Relaxed structures: amorphous Sn50Zn22Mg17Al11 oxide

A learned potential made each cell by melting and quenching, and DFT then relaxed it at 0 K.

A cell of the glass, with its volume free (Al4Mg7O62Sn20Zn9), relaxed in r2SCAN+rVV10:
102
Lattice="10.7596 0 0 0 10.7596 0 0 0 10.7596" pbc="T T T"
Sn 2.949 1.606 0.152
O 10.372 6.382 0.268
Zn 8.454 6.757 0.354
O 4.916 1.003 0.639
Zn 3.821 4.938 0.649
O 8.884 0.77 0.874
O 9.091 8.579 0.912
Mg 0.705 4.832 1.009
O 2.376 3.601 1.097
Zn 5.047 8.078 1.316
Sn 0.179 7.979 1.649
Sn 7.89 9.981 1.685
Sn 9.297 2.519 1.752
O 4.832 3.6 1.815
O 7.496 6.236 1.91
O 2.167 1.231 1.994
O 7.424 3.18 1.994
O 4.661 6.233 1.961
O 1.661 6.56 1.982
Mg 5.872 1.84 2.077
O 6.552 8.67 2.314
O 10.535 3.912 2.552
Sn 6.264 4.808 2.579
O 3.617 8.726 2.617
O 0.706 9.558 2.819
Sn 3.044 3.05 2.96
Sn 2.562 10.347 3.041
O 9.88 7.082 3.186
O 9.933 1.468 3.338
Sn 3.168 6.788 3.345
O 4.2 1.43 3.428
O 6.791 0.675 3.571
O 8.568 9.504 3.619
Sn 7.867 7.432 3.661
O 3.065 4.809 3.895
O 5.693 3.53 4.327
O 7.165 5.581 4.268
Mg 10.251 10.488 4.327
Sn 10.613 3.074 4.415
O 1.84 2.623 4.554
O 1.945 7.42 4.844
Al 7.175 10.081 4.807
O 4.513 6.686 4.928
Sn 5.452 1.591 4.982
Sn 0.03 6.986 4.977
O 6.662 8.357 5.049
O 2.394 10.533 4.983
O 0.153 4.978 5.191
O 8.869 3.146 5.379
Sn 7.168 4.061 5.584
O 8.941 7.221 5.696
O 0.154 9.058 5.709
O 10.73 1.368 5.848
Zn 3.599 5.169 5.776
O 5.671 10.548 5.761
Al 5.311 7.775 6.032
O 8.465 10.477 6.041
Sn 1.931 1.414 6.231
Mg 2.13 8.899 6.265
O 3.975 1.582 6.473
O 6.654 2.29 6.517
Zn 8.751 1.565 6.622
O 4.086 8.831 6.797
Zn 0.501 4.675 7.024
Al 4.359 10.567 7.046
Sn 9.473 9.031 7.088
O 7.399 5.012 7.237
O 2.263 5.587 7.172
O 4.607 4.202 7.319
O 2.345 10.662 7.535
O 1.475 2.959 7.643
O 5.54 7.014 7.647
Mg 8.716 6.355 7.67
O 10.475 7.239 7.768
Mg 5.295 2.263 8.131
O 8.023 8.194 8.109
O 9.858 4.701 8.288
O 5.222 0.259 8.514
O 2.097 8.204 8.452
O 8.975 1.937 8.571
Sn 2.895 4.298 8.554
Sn 5.895 5.278 8.572
O 10.23 10.144 8.637
Mg 3.98 7.722 8.655
Zn 0.114 2.412 9.022
O 6.472 3.427 9.323
Sn 8.425 3.814 9.314
Zn 6.786 8.582 9.344
Sn 1.464 10.056 9.305
O 3.717 2.727 9.444
Sn 0.777 6.939 9.399
O 4.212 5.685 9.648
O 7.646 5.807 9.635
Zn 8.764 0.285 9.708
O 1.6 5.169 9.868
O 1.112 1.186 10.069
O 5.048 8.575 10.165
Al 5.078 10.464 10.186
O 3.193 10.413 10.294
O 7.021 10.218 10.474
O 9.804 3.397 10.741
O 0.978 8.6 10.661

A cell of the glass, with its volume free (Al4Mg7O62Sn20Zn9), relaxed in r2SCAN+rVV10:
102
Lattice="10.6574 0 0 0 10.6574 0 0 0 10.6574" pbc="T T T"
Zn 5.262 2.411 0.141
O 1.46 10.648 0.108
Zn 8.045 1.098 0.255
O 4.663 7.038 0.347
O 10.02 8.733 0.317
O 1.838 2.596 0.385
Mg 5.517 5.28 0.499
Sn 0.708 5.404 0.455
O 7.105 2.835 0.589
Sn 3.303 9.965 0.649
Sn 8.516 4.103 1.019
O 7.115 8.018 1.145
Sn 0.321 1.421 1.352
O 9.281 5.958 1.44
O 4.202 1.155 1.459
O 4.532 3.882 1.492
O 5.078 9.408 1.511
O 1.088 6.844 1.8
Al 5.443 7.612 1.861
O 7.54 0.358 2.084
Sn 2.86 2.888 2.071
O 1.46 4.44 2.226
Sn 0.338 8.676 2.152
O 9.568 2.741 2.261
O 2.285 9.32 2.315
O 5.923 5.957 2.378
O 10.255 10.526 2.542
Sn 5.61 0.362 2.793
O 1.635 1.539 2.861
O 7.6 4.37 2.93
Mg 8.249 6.349 3.11
O 9.244 8.215 3.152
Sn 5.405 4.155 3.353
O 4.5 7.786 3.429
O 6.225 2.231 3.613
Sn 1.027 5.763 3.659
Sn 8.563 10.07 3.651
Sn 8.24 2.694 3.779
O 3.679 3.084 3.899
O 6.616 9.714 4.141
O 4.12 10.633 4.139
O 1.168 7.767 4.168
Sn 2.907 8.927 4.231
O 9.83 5.762 4.309
Mg 2.644 1.303 4.558
O 8.636 1.095 4.824
O 7.431 6.782 4.78
Sn 5.542 7.168 5.045
O 5.136 5.172 5.082
Zn 9.94 7.622 5.082
O 1.69 10.208 5.198
O 1.895 5.236 5.347
O 8.12 3.564 5.599
O 9.426 9.484 5.599
Zn 5.696 10.179 5.745
O 1.339 1.987 5.811
O 3.7 7.912 5.838
Zn 8.161 5.456 6.078
Sn 0.376 0.179 6.557
O 6.288 8.305 6.64
Sn 1.464 3.726 6.697
Zn 5.083 4.127 6.763
Zn 2.763 6.42 6.833
Sn 7.941 2.003 6.885
O 4.29 10.631 6.906
O 9.134 7.067 6.95
O 7.175 0.085 7.183
O 5.908 2.381 7.151
O 9.826 1.549 7.346
Sn 8.198 8.919 7.277
O 3.267 4.495 7.36
O 10.518 4.727 7.365
O 6.628 5.378 7.502
Zn 3.42 9.097 7.733
O 1.237 7.46 7.777
Al 10.498 6.381 7.872
O 1.703 10.322 8.11
Zn 5.911 7.067 8.192
O 9.87 9.598 8.154
O 3.997 7.202 8.331
Sn 5.277 0.81 8.387
O 1.416 2.888 8.512
O 8.12 3.161 8.557
Mg 10.093 2.842 8.923
Al 6.884 4.342 8.929
O 7.397 8.181 9.109
Mg 3.19 3.786 9.227
Mg 2.027 1.303 9.366
O 3.917 1.884 9.366
Sn 0.676 8.986 9.355
O 5.225 4.192 9.531
O 4.361 9.778 9.535
O 10.218 6.587 9.615
O 6.509 0.525 9.935
Al 3.309 6.945 9.927
O 2.407 5.437 10.084
O 7.444 5.427 10.294
O 9.835 1.34 10.391
O 2.264 8.277 10.372
Mg 6.196 9.293 10.44
O 10.136 4.004 10.512
Sn 8.53 7.241 10.63

A cell of the glass, with its volume free (Al4Mg6O58Sn19Zn8), relaxed in r2SCAN+rVV10:
95
Lattice="10.5083 0 0 0 10.5083 0 0 0 10.5083" pbc="T T T"
Sn 5.659 5.225 0.14
O 6.799 9.263 0.075
Zn 0.058 7.545 0.207
O 7.329 6.353 0.453
O 3.366 8.13 0.501
Sn 5.506 0.139 0.605
Mg 2.822 3.455 0.556
O 3.798 5.176 0.617
Zn 8.578 10.061 0.628
O 1.564 1.66 0.757
O 0.998 9.034 1.135
O 1.147 4.253 1.336
Sn 8.435 5.024 1.544
O 4.166 2.439 1.56
O 6.6 4.097 1.626
O 9.921 6.478 1.709
O 6.64 1.241 1.932
Al 2.394 8.173 1.925
O 9.436 1.034 2.099
Sn 0.308 2.57 2.06
O 4.452 10.137 2.213
O 8.167 9.248 2.434
Mg 3.117 1.1 2.57
Zn 0.467 10.228 2.63
Al 0.817 5.436 2.65
O 2.002 6.695 2.708
Sn 5.578 2.856 2.873
O 9.555 3.985 2.932
O 7.743 6.105 3.135
Sn 7.834 0.549 3.362
O 1.328 1.406 3.364
Sn 8.996 7.674 3.401
O 2.606 9.077 3.475
O 5.157 7.258 3.598
O 10.502 8.864 3.914
O 1.516 4.254 3.955
Sn 4.562 9.062 3.953
O 5.016 4.53 4.055
O 4.218 1.83 4.168
O 10.369 6.275 4.196
O 6.962 2.245 4.355
Mg 1.535 7.622 4.474
Sn 6.41 6.147 4.639
O 6.181 10.159 4.603
Sn 3.208 4.702 4.916
O 8.787 0.244 5.059
Sn 9.765 4.623 5.096
O 7.768 7.822 5.088
Zn 1.397 2.188 5.232
O 10.034 2.749 5.469
O 7.771 4.828 5.559
O 2.649 6.418 5.649
Mg 10.447 9.821 5.641
Sn 5.43 1.409 5.684
O 4.13 8.924 5.918
O 1.429 0.474 6.028
Mg 8.442 1.98 6.216
O 2.614 3.401 6.305
O 1.132 8.383 6.34
Sn 7.509 9.484 6.271
O 5.526 5.947 6.45
O 0.058 5.364 6.834
O 6.949 0.826 6.897
O 5.476 3.043 6.902
Sn 2.632 9.811 7.013
O 4.095 0.806 7.144
O 9.28 9.571 7.212
Sn 6.753 4.616 7.418
Sn 1.521 6.758 7.41
Mg 4.777 7.547 7.384
O 6.525 8.502 7.673
O 8.383 3.33 7.805
Al 2.304 3.803 7.995
O 2.983 8.162 8.22
O 2.773 5.469 8.287
O 8.048 5.988 8.339
O 0.697 3.351 8.606
Sn 4.857 1.976 8.662
Sn 9.739 4.778 8.663
O 1.184 10.231 8.749
Al 9.913 9.877 8.767
O 3.218 2.909 9.169
O 5.991 3.941 9.185
O 0.402 6.44 9.174
O 5.385 6.745 9.247
Sn 7.252 7.683 9.372
Zn 0.782 1.63 9.519
Zn 8.063 2.335 9.556
O 9.373 0.808 9.671
O 4.018 0.335 9.827
O 6.4 1.417 9.764
Zn 3.343 6.625 9.847
O 9.168 8.586 9.778
Zn 2.526 9.601 10.07
O 9.04 3.918 10.449

A cell of the glass, with its volume free (Al4Mg7O59Sn19Zn8), relaxed in r2SCAN+rVV10:
97
Lattice="10.5859 0 0 0 10.5859 0 0 0 10.5859" pbc="T T T"
O 1.551 2.192 0.171
O 0.935 10.031 0.232
O 1.028 5.145 0.28
O 4.689 6.732 0.443
O 8.75 9.806 0.365
Sn 3.008 9.691 0.454
Sn 2.864 5.875 0.594
Sn 0.006 3.325 0.727
O 6.868 8.212 0.814
O 3.975 4.185 0.87
O 6.908 3.036 0.96
O 9.676 1.547 1.144
Zn 0.19 8.384 1.329
O 2.242 7.794 1.396
Zn 2.861 2.626 1.63
O 6.437 0.516 1.681
O 4.503 9.167 1.747
Mg 0.85 0.659 1.913
O 2.78 0.44 2.049
O 9.526 4.642 1.99
O 6.692 5.658 2.119
Sn 5.554 7.384 2.091
Sn 7.689 9.573 2.111
Sn 5.554 3.869 2.182
Mg 7.924 1.927 2.288
O 9.044 8.168 2.405
O 4.498 2.226 2.549
O 1.007 2.991 2.548
O 2.493 5.285 2.792
Sn 4.634 0.236 2.909
Al 8.102 5.012 2.988
O 0.806 9.521 3.052
Sn 0.563 4.931 3.221
O 0.478 6.929 3.305
O 7.464 3.464 3.549
Sn 2.276 8.136 3.547
O 6.43 8.602 3.484
O 8.296 0.305 3.62
O 4.273 7.019 3.678
O 5.139 4.508 4.041
Al 9.498 7.516 3.954
O 8.774 5.949 4.294
O 3.679 9.459 4.397
Zn 10.106 10.302 4.428
O 5.528 0.878 4.594
Sn 3.387 5.122 4.667
Al 7.135 0.298 5.038
O 2.88 3.195 5.036
O 0.208 4.228 5.023
Zn 1.099 2.545 5.088
O 2.23 6.839 5.178
O 9.553 8.656 5.237
O 0.738 0.783 5.338
Zn 6.617 4.186 5.264
Sn 5.257 8.152 5.255
Mg 4.147 1.855 5.68
O 6.313 6.477 5.795
O 6.651 9.44 5.951
O 7.986 1.267 6.192
Zn 9.614 5.168 6.152
O 5.457 3.028 6.561
O 3.69 5.404 6.644
Mg 1.525 10.499 6.835
O 7.811 4.285 6.933
O 4.22 8.169 7.042
Mg 10.005 8.37 7.062
O 3.222 0.855 7.244
O 9.108 6.678 7.314
Sn 2.42 6.976 7.259
O 1.313 8.637 7.289
O 0.832 5.696 7.632
Sn 7.18 6.252 7.575
Sn 7.135 2.225 7.653
Zn 7.246 9.774 7.742
Sn 4.558 4.177 8.007
Zn 4.433 10.048 7.975
O 6.038 0.549 8.376
O 0.699 0.911 8.412
O 9.032 9.418 8.446
O 2.854 3.556 8.642
O 5.523 5.789 8.618
O 6.596 8.032 8.657
Sn 2.46 1.705 9.025
O 6.052 3.204 9.101
O 8.288 1.659 9.249
O 3.073 6.505 9.167
Sn 10.301 5.745 9.253
Al 4.765 7.336 9.272
O 4.003 8.933 9.503
O 8.094 5.975 9.561
Sn 9.815 0.409 9.724
O 9.611 3.902 9.678
Sn 8.23 8.045 9.962
Mg 7.615 4.068 10.06
O 3.873 0.875 10.175
O 10.16 7.486 10.223
Mg 5.956 1.433 10.33

A cell of the glass, with its volume free (Al6Mg6O62Sn19Zn9), relaxed in r2SCAN+rVV10:
102
Lattice="10.6413 0 0 0 10.6413 0 0 0 10.6413" pbc="T T T"
Zn 9.273 8.857 0.126
O 1.512 0.542 0.427
O 6.605 1.73 0.486
O 9.721 6.041 0.582
O 3.754 2.185 0.694
O 0.317 8.467 0.953
Sn 4.979 0.633 1.066
O 7.101 6.463 1.092
O 0.677 4.105 1.339
Sn 2.028 9.415 1.297
Zn 5.683 7.738 1.639
O 8.778 3.702 1.797
Sn 1.124 6.106 1.764
Mg 2.151 1.804 1.949
O 5.925 4.233 1.888
O 8.529 8.353 1.875
Al 8.63 6.595 2.029
O 5.782 9.579 2.063
Sn 7.105 2.567 2.243
O 3.373 10.624 2.234
O 2.441 7.705 2.341
O 8.271 0.96 2.61
Al 10.32 3.423 2.619
O 0.243 1.806 2.684
Mg 7.585 9.789 2.717
Mg 10.262 8.561 2.883
O 5.513 1.406 3.002
O 10.282 6.615 3.048
O 4.917 6.731 3.094
O 2.326 5.493 3.249
O 0.994 9.922 3.268
O 2.588 2.771 3.651
Sn 6.157 5.286 3.715
O 7.899 6.24 3.692
Al 3.3 6.982 3.779
Mg 4.758 10.194 3.78
Sn 9.816 0.73 3.912
O 7.281 3.542 3.995
Zn 4.392 2.466 4.132
O 9.059 9.536 4.069
O 10.5 4.09 4.2
Sn 1.856 4.24 4.74
O 3.561 8.646 4.721
O 4.917 4.208 4.912
Zn 9.605 5.733 4.887
O 6.285 9.433 5.031
Sn 1.893 10.036 5.055
O 3.49 0.618 5.227
Zn 8.021 8.481 5.307
O 8.61 1.661 5.38
O 3.125 6.139 5.45
O 0.392 0.695 5.55
Al 7.304 2.868 5.585
O 5.763 6.529 5.798
O 5.827 1.903 6
O 0.893 8.603 6.014
O 0.798 5.197 6.247
O 8.974 7.066 6.275
Sn 5.043 8.402 6.314
O 2.925 3.389 6.514
Zn 6.79 0.2 6.67
O 7.651 4.171 6.666
Sn 4.446 5.107 6.692
Zn 1.898 7.027 6.705
O 8.638 9.836 6.77
Sn 4.024 1.537 7.033
Sn 9.578 1.034 7.055
Zn 7.36 6.109 7.123
O 4.974 10.28 7.339
Sn 10.027 8.521 7.52
O 0.237 2.418 7.689
O 6.609 8.115 7.687
O 3.668 7.963 7.769
Sn 1.276 4.146 7.879
O 7.794 1.495 8.021
O 2.537 0.662 8.117
O 2.909 5.462 8.093
Zn 6.772 3.316 8.244
O 5.796 5.279 8.245
O 0.893 7.429 8.337
O 10.469 10.45 8.479
O 4.762 2.701 8.566
Mg 3.49 9.754 8.766
O 10.405 4.952 8.965
O 9.18 7.677 9.177
Sn 0.97 1.302 9.344
O 2.021 3.113 9.457
Sn 6.341 8.89 9.453
Sn 3.315 6.817 9.578
Al 10.613 6.633 9.663
O 7.625 4.104 9.889
Mg 8.066 1.176 9.957
Al 3.718 3.228 9.951
O 5 10.269 9.958
O 9.83 2.082 10.183
O 7.809 9.917 10.189
O 5.268 7.3 10.256
O 2.871 8.67 10.258
O 4.126 4.919 10.431
O 1.612 6.216 10.484
Sn 9.588 4.034 10.576
Sn 6.101 5.191 10.629

A cell of the glass, with its volume free (Al4Mg7O62Sn20Zn9), relaxed in r2SCAN+rVV10:
102
Lattice="10.6968 0 0 0 10.6968 0 0 0 10.6968" pbc="T T T"
O 6.026 6.105 0.044
Al 3.927 9.304 0.188
Sn 0.455 2.948 0.41
O 5.707 9.023 0.459
O 9.228 2.444 0.63
O 5.094 3.587 0.808
Sn 2.417 6.101 0.833
Mg 9.117 10.293 0.798
O 3.362 7.858 0.908
Zn 1.174 10.077 1.048
O 1.093 1.293 1.307
O 1.468 4.357 1.395
Sn 9.99 7.025 1.385
O 4.226 0.015 1.634
Zn 4.962 1.889 1.594
Mg 5.297 7.305 1.622
O 6.996 1.509 1.698
O 10.482 8.898 1.74
O 9.65 5.168 1.997
O 7.822 9.387 2.018
Zn 6.232 10.357 2.125
O 3.961 5.742 2.174
Zn 5.674 4.601 2.448
O 1.302 6.608 2.571
Sn 8.705 2.18 2.67
O 9.774 0.385 2.786
O 10.623 2.893 2.949
Al 0.534 4.642 3.019
O 6.576 6.347 2.997
O 1.752 10.023 3.012
Al 0.828 1.189 3.11
O 4.87 3.058 3.348
O 9.222 7.358 3.293
O 7.569 3.717 3.387
O 2.578 1.606 3.501
Mg 0.868 8.388 3.461
O 4.438 8.105 3.624
Sn 3.623 10.427 3.589
Sn 8.839 9.322 3.687
Sn 8.408 5.542 3.787
Sn 3.084 6.367 3.89
Al 3.254 3.106 3.98
O 2.166 4.499 3.985
O 5.511 0.309 4.101
Mg 6.308 2.337 4.484
O 10.273 5.141 4.503
O 8.075 1.265 4.57
O 0.463 1.359 4.944
Sn 5.983 7.251 4.888
O 1.932 7.571 4.949
O 7.278 8.825 4.888
O 4.642 5.596 4.967
O 10.385 9.051 5.017
O 7.421 5.9 5.547
O 3.004 10.464 5.527
O 3.514 2.725 5.706
Zn 6.758 10.474 5.745
Sn 9.493 1.348 6.111
Zn 10.661 4.332 6.165
Sn 1.973 1.429 6.309
O 6.139 3.176 6.349
Sn 0.59 7.83 6.373
Sn 4.51 4.327 6.547
O 4.842 7.942 6.482
O 9.13 3.209 6.606
O 8.276 0.121 7.011
O 1.249 3.16 7.045
Mg 7.625 4.346 7.117
Sn 3.95 9.632 7.093
O 2.981 5.445 7.198
O 0.373 6.015 7.191
O 5.616 0.078 7.348
O 0.357 0.46 7.294
O 2.168 8.542 7.579
O 2.84 0.506 7.964
Mg 5.697 1.986 8.021
O 5.629 5.694 8.117
Mg 3.951 6.948 8.106
O 10.325 8.362 8.107
O 8.468 5.7 8.283
O 4.142 3.3 8.375
O 7.269 8.564 8.488
Zn 8.954 9.838 8.534
Sn 2.099 4.162 8.552
Sn 1.161 9.964 8.712
Sn 10.229 6.341 9.013
O 4.384 8.856 9.012
O 6.818 3.295 9.091
Sn 7.155 6.785 9.275
Sn 6.158 9.98 9.384
O 0.28 4.478 9.487
O 5.176 1.01 9.836
Zn 3.296 1.282 9.807
O 1.961 2.585 9.808
Sn 5.235 4.437 9.778
O 3.278 5.458 9.8
O 7.848 0.159 9.963
O 10.415 10.26 9.991
O 2.459 10.137 10.303
Zn 7.497 2.086 10.444
O 8.855 7.134 10.419
O 0.767 6.921 10.566
